Relaxed point defects in AlGaRbCsSe4 (C2)

Each is one defect in a periodic cell, named by the atoms that it adds and removes. Nearby atoms may have rearranged, and its site needn't be the most stable one. Unless it was free, the lattice is the bulk crystal's, which may come from another functional.

Be in place of one Al atom (Al5BeCs6Ga6Rb6Se24, charge +1), loosely relaxed in r2SCAN:
48
Lattice="0 12.4272 0 0.9945 6.2136 -11.1681 -11.6234 6.2136 -0.0157" pbc="T T T"
Be -10.608 24.204 -11.182
Rb -6.65 10.571 -11.092
Al -6.72 18.568 -11.058
Se -0.091 7.592 -10.644
Se -4.753 13.668 -10.461
Se -8.527 19.917 -10.249
Se -9.859 10.908 -9.34
Se -2.334 11.093 -9.338
Se -6.156 17.35 -9.073
Ga 0.187 6.226 -8.478
Ga -4.129 12.477 -8.449
Cs -7.895 14.227 -8.353
Cs -4.307 8.061 -8.324
Cs -0.294 14.217 -8.34
Ga -7.999 18.687 -8.229
Se -1.923 17.655 -7.929
Se -5.943 11.179 -7.509
Se -9.762 17.33 -7.288
Se 0.563 7.52 -6.501
Se -3.541 13.799 -6.51
Se -7.469 20.011 -6.264
Al -1.369 6.265 -5.806
Rb -1.511 10.712 -5.665
Al -5.308 12.461 -5.589
Rb -5.329 16.922 -5.586
Rb -9.125 10.724 -5.534
Al -9.259 18.694 -5.377
Se -3.173 7.566 -4.927
Se 0.415 13.713 -4.671
Se -7.088 13.787 -4.677
Se -0.85 4.916 -3.888
Se -4.664 11.19 -3.664
Se -8.69 17.67 -3.249
Ga -2.631 6.255 -2.959
Cs -6.309 8.069 -2.87
Cs -10.32 14.215 -2.847
Cs -2.723 14.232 -2.829
Ga -6.498 12.467 -2.737
Ga -10.816 18.637 -2.711
Se -4.47 4.914 -2.111
Se -0.748 10.886 -1.821
Se -8.289 11.081 -1.846
Se -2.113 7.499 -0.945
Se -5.886 13.675 -0.732
Se -10.538 7.584 -0.54
Al -3.912 6.142 -0.129
Rb -3.978 10.576 -0.087
Rb -0.003 4.793 -0.009

Be in place of one Al atom (Al15BeCs16Ga16Rb16Se64, charge -1), relaxed in r2SCAN:
128
Lattice="-4.869 12.4272 11.1629 -4.869 -12.4272 11.1629 8.1944 0 16.7653" pbc="T T T"
Be -0.001 -0.004 0.006
Se -0.652 1.334 4.747
Rb -2.427 4.485 5.572
Se -1.851 -1.293 7.518
Cs 0.221 1.768 8.336
Se 2.275 -1.285 9.22
Se -1.588 4.909 9.221
Se -3.074 1.328 10.346
Se 0.812 -4.889 10.357
Al -0.997 -6.237 11.171
Rb -0.999 -1.701 11.157
Al 2.874 -0.023 11.169
Rb -4.871 4.513 11.164
Al -0.994 6.179 11.164
Se -2.798 -4.885 11.988
Se 1.064 1.324 11.979
Se -2.805 7.515 11.981
Se -4.304 11.15 13.022
Se -0.406 -7.513 13.111
Se -4.277 -1.289 13.109
Se 3.47 -1.287 13.113
Se -0.391 4.916 13.113
Cs -2.307 -10.69 13.895
Cs -6.081 -4.443 13.949
Cs -6.063 8.045 13.938
Ga -2.215 -6.151 13.958
Cs 1.667 -4.424 13.984
Ga -6.092 0.069 13.967
Ga 1.657 0.07 13.959
Cs -2.219 1.776 13.968
Ga -2.212 6.27 13.957
Se -4.024 -7.508 14.809
Se -0.16 -1.287 14.803
Se -4.027 4.918 14.807
Se -1.628 -4.884 15.93
Se -5.505 1.335 15.93
Se 2.243 1.331 15.927
Se -1.626 7.535 15.929
Rb -3.468 10.752 16.606
Rb 0.434 -7.938 16.737
Rb 4.556 -1.644 16.723
Al -3.428 -6.239 16.75
Rb -3.477 -1.687 16.789
Al -7.311 -0.017 16.776
Al 0.447 -0.026 16.752
Rb 0.452 4.496 16.758
Al -3.432 6.187 16.751
Se 6.457 1.305 17.531
Se -1.359 -11.101 17.566
Se -5.234 -4.896 17.567
Se 2.527 -4.885 17.581
Se -1.363 1.317 17.573
Se -5.229 7.544 17.568
Se -2.825 -7.506 18.694
Se -6.707 -1.285 18.695
Se 1.049 -1.292 18.692
Se -2.844 4.909 18.692
Se 4.923 4.932 18.703
Ga -0.773 -12.361 19.545
Ga -4.647 -6.156 19.541
Ga 3.103 -6.154 19.55
Cs -0.771 -4.432 19.544
Ga -0.772 0.053 19.545
Ga 6.999 0.064 19.475
Cs 3.22 1.757 19.476
Ga -4.648 6.278 19.542
Ga 3.104 6.276 19.549
Cs -0.771 8.005 19.545
Ga -8.55 0.066 19.622
Cs -4.765 1.759 19.618
Se 1.281 -7.505 20.396
Se -2.591 -1.294 20.398
Se 5.161 -1.291 20.399
Se -6.467 4.933 20.388
Se 1.301 4.906 20.399
Se -0.19 -11.1 21.523
Se -4.072 -4.885 21.51
Se 3.689 -4.893 21.524
Se -0.183 1.319 21.518
Se 3.685 7.543 21.522
Se -8.007 1.308 21.566
Al 1.884 -6.238 22.341
Rb 1.925 -1.69 22.303
Al -1.992 -0.026 22.338
Al 5.76 -0.022 22.32
Rb -1.997 4.496 22.332
Al 1.888 6.185 22.34
Rb -1.979 -7.938 22.353
Rb -6.105 -1.642 22.367
Rb 1.922 10.752 22.491
Se 0.082 -4.884 23.161
Se -3.788 1.33 23.164
Se 3.953 1.329 23.164
Se 0.081 7.532 23.161
Se 2.479 -7.507 24.282
Se -1.385 -1.286 24.288
Se 2.484 4.918 24.285
Ga 0.67 -6.15 25.134
Cs -3.211 -4.423 25.106
Cs 4.536 -4.444 25.145
Ga -3.203 0.07 25.131
Ga 4.537 0.066 25.13
Cs 0.672 1.775 25.125
Ga 0.668 6.269 25.134
Cs 0.758 -10.691 25.202
Cs 4.523 8.045 25.152
Se -1.138 -7.514 25.98
Se -5.016 -1.287 25.976
Se 2.725 -1.294 25.989
Se -1.153 4.915 25.979
Se 2.758 11.147 26.076
Se 1.253 -4.884 27.104
Se -2.611 1.325 27.111
Se 1.261 7.516 27.11
Rb 3.322 -8.052 27.93
Al -0.548 -6.238 27.92
Rb -0.552 -1.701 27.935
Al -4.421 -0.023 27.921
Al 3.319 -0.023 27.931
Al -0.55 6.179 27.927
Se -2.357 -4.892 28.734
Se 1.517 1.327 28.75
Se -3.821 -1.284 29.869
Se 0.045 4.911 29.871
Cs -1.77 1.769 30.757
Se 0.301 -1.293 31.581
Rb 0.88 4.49 33.521
Se -0.902 1.336 34.35

Be in place of one Al atom (Al15BeCs16Ga16Rb16Se64, atomic moments summing to 0.6 μB), relaxed in r2SCAN:
128
Lattice="-4.869 12.4272 11.1629 -4.869 -12.4272 11.1629 8.1944 0 16.7653" pbc="T T T"
Ga -1.021 0.068 2.716
Se -0.554 1.333 4.729
Rb -2.413 4.518 5.579
Se -1.86 -1.297 7.424
Cs -3.632 -4.418 8.356
Cs 0.238 1.781 8.366
Cs -3.634 8.001 8.369
Se 2.278 -1.295 9.224
Se -1.582 4.905 9.22
Se 0.815 -4.893 10.344
Se -3.065 1.312 10.32
Al -0.988 -6.233 11.175
Rb -0.981 -1.699 11.157
Al -4.869 -0.027 11.162
Al 2.874 -0.026 11.169
Al -0.994 6.173 11.166
Be -4.869 12.079 11.163
Se -2.777 -4.859 11.986
Se 1.076 1.327 11.997
Se -2.811 7.507 11.976
Se -4.238 11.019 13.025
Se -0.401 -7.502 13.119
Se -4.279 -1.281 13.122
Se 3.475 -1.302 13.106
Se -0.393 4.913 13.115
Cs -2.239 -10.675 13.928
Ga -2.208 -6.132 13.961
Cs 1.675 -4.436 13.97
Ga -6.094 0.066 13.995
Ga 1.675 0.063 13.966
Cs -2.203 1.788 13.959
Ga -2.217 6.264 13.954
Se -4.027 -7.483 14.802
Se -0.143 -1.287 14.815
Se -4.03 4.909 14.808
Se -1.627 -4.865 15.931
Se 2.287 1.308 15.946
Se -1.627 7.528 15.926
Se -5.53 1.353 15.968
Al -3.431 -6.215 16.747
Rb 4.425 -1.728 16.693
Rb 0.444 4.506 16.745
Al -3.432 6.182 16.746
Rb -3.408 10.705 16.682
Rb 0.442 -7.922 16.755
Rb -3.437 -1.694 16.757
Al -7.33 0.02 16.832
Al 0.469 -0.034 16.762
Se 6.77 1.347 17.449
Se -1.351 -11.101 17.571
Se -5.231 -4.867 17.579
Se 2.523 -4.891 17.572
Se -1.332 1.328 17.569
Se -5.236 7.524 17.57
Se -2.831 -7.497 18.681
Se 1.054 -1.294 18.712
Se -2.818 4.927 18.693
Se 4.924 4.916 18.688
Se -6.751 -1.151 18.851
Ga -0.772 -12.366 19.545
Ga -4.645 -6.151 19.542
Ga 3.102 -6.15 19.549
Cs -0.771 -4.436 19.546
Ga -0.772 0.054 19.545
Cs 3.052 1.828 19.526
Ga -4.646 6.262 19.541
Ga 3.103 6.263 19.549
Cs -0.771 7.991 19.545
Cs -4.588 1.833 19.564
Se 5.208 -1.153 20.24
Se 1.289 -7.499 20.41
Se -2.597 -1.296 20.379
Se -6.467 4.915 20.403
Se 1.278 4.923 20.397
Se -0.195 -11.1 21.518
Se -4.067 -4.89 21.518
Se 3.687 -4.865 21.511
Se -0.213 1.33 21.521
Se 3.691 7.526 21.52
Se -8.319 1.351 21.639
Rb -1.987 -7.922 22.336
Al 1.887 -6.215 22.343
Rb 1.892 -1.693 22.333
Al -2.013 -0.033 22.328
Al 5.785 0.021 22.257
Rb -1.991 4.506 22.346
Al 1.888 6.181 22.344
Rb -5.97 -1.729 22.397
Rb 1.862 10.704 22.407
Se -3.832 1.307 23.144
Se 3.983 1.349 23.121
Se 0.082 -4.866 23.158
Se 0.081 7.525 23.163
Se 2.486 -7.481 24.288
Se -1.4 -1.285 24.275
Se 2.487 4.911 24.284
Ga 0.665 -6.131 25.129
Cs -3.22 -4.433 25.12
Ga -3.219 0.063 25.124
Ga 4.55 0.065 25.094
Cs 0.66 1.787 25.13
Ga 0.673 6.263 25.137
Cs 0.699 -10.674 25.16
Se -1.14 -7.503 25.971
Se -5.018 -1.303 25.984
Se 2.737 -1.284 25.968
Se -1.149 4.911 25.977
Se 2.698 11.016 26.067
Se 1.232 -4.857 27.103
Se -2.622 1.329 27.092
Se 1.265 7.509 27.113
Rb 3.324 -7.776 27.928
Al -0.556 -6.233 27.916
Rb -0.565 -1.699 27.933
Al -4.419 -0.025 27.921
Rb 3.324 4.505 27.928
Al -0.549 6.173 27.924
Se -2.36 -4.895 28.745
Se 1.518 1.311 28.768
Se -3.821 -1.293 29.865
Se 0.04 4.907 29.871
Cs 2.092 -4.417 30.735
Cs -1.781 1.781 30.722
Cs 2.094 8.002 30.721
Se 0.318 -1.299 31.665
Rb 0.867 4.518 33.512
Se -0.993 1.329 34.359
Ga -0.524 0.068 36.374
